Relaxed structures: GaAs/In0.1875Al0.5Ga0.3125As on GaAs(001)

Each layer is strained to the substrate's lattice, and an alloy is one quasirandom cell.

A superlattice of the two layers (Al14As48Ga30In4), relaxed in r2SCAN:
96
Lattice="7.9917 0 0 0 7.9917 0 0 0 34.426" pbc="T T T"
Ga 0.002 0 0.648
Ga 3.995 0 0.645
Ga 0.002 3.996 0.66
Ga 3.994 3.996 0.69
As 1.999 0 2.068
As 1.991 3.995 2.087
As 6.001 3.997 2.086
As 5.994 7.99 2.067
Ga 1.996 1.994 3.493
Ga 5.996 1.994 3.492
Ga 1.996 5.997 3.493
Ga 5.996 5.997 3.493
As 0 1.995 4.909
As 3.996 1.996 4.906
As 0 5.996 4.909
As 3.996 5.994 4.906
Ga 0 0 6.323
Ga 3.996 -0.001 6.322
Ga 0 3.995 6.322
Ga 3.996 3.995 6.322
As 1.997 0 7.737
As 5.995 -0.001 7.737
As 1.998 3.995 7.74
As 5.994 3.995 7.74
Ga 1.996 1.995 9.155
Ga 5.995 1.995 9.155
Ga 1.996 5.996 9.155
Ga 5.995 5.996 9.155
As 0 1.996 10.574
As 3.996 1.989 10.566
As 0 5.995 10.574
As 3.996 6.002 10.566
Ga -0.001 0 11.996
Ga 3.996 0 11.999
Ga 0 3.995 11.989
Ga 3.995 3.995 11.96
As 1.995 0 13.418
As 5.996 0 13.418
As 2.013 3.995 13.383
As 5.977 3.995 13.383
Ga 2.008 2.013 14.816
Ga 5.981 2.013 14.818
Ga 2.008 5.978 14.816
Ga 5.982 5.978 14.816
As 0 2.093 16.207
As 7.99 5.9 16.206
As 3.993 1.999 16.261
As 3.995 5.992 16.259
In 7.989 0 17.734
Al -0.001 3.998 17.725
Al 3.995 3.997 17.68
Al 3.995 7.989 17.678
As 2.024 3.993 19.134
As 5.967 3.995 19.133
As 2.121 0.006 19.219
As 5.865 0.001 19.222
Al 2.053 2.016 20.598
Al 5.937 2.015 20.594
Ga 2.056 5.98 20.593
Al 5.94 5.977 20.587
As 7.99 2.001 21.89
As 7.99 5.991 21.893
As 3.996 2.013 22.107
As 4.001 5.979 22.105
In 7.991 -0.001 23.527
In 0 3.996 23.536
Al 3.995 3.997 23.541
Ga 3.995 7.989 23.54
As 2.088 0 25.069
As 5.901 0.004 25.071
As 2.105 3.996 25.055
As 5.885 3.992 25.054
Ga 2.055 2.008 26.475
Al 5.945 2.01 26.474
Ga 2.051 5.983 26.473
Ga 5.942 5.984 26.468
As 0.002 2.09 27.807
As 0 5.907 27.808
As 4.003 1.995 27.97
As 3.997 5.995 27.968
In 0 0.001 29.345
Al 0.004 3.998 29.327
Al 3.996 3.996 29.383
Al 3.994 7.99 29.391
As 1.986 3.995 30.787
As 6.01 3.994 30.784
As 2.082 0.004 30.888
As 5.907 0.001 30.889
Al 5.987 5.97 32.244
Al 2.007 2.023 32.255
Al 5.986 2.022 32.251
Ga 2.007 5.973 32.255
As 0 2.003 33.656
As 3.997 2.023 33.677
As 4.001 5.969 33.678
As 7.989 5.989 33.657
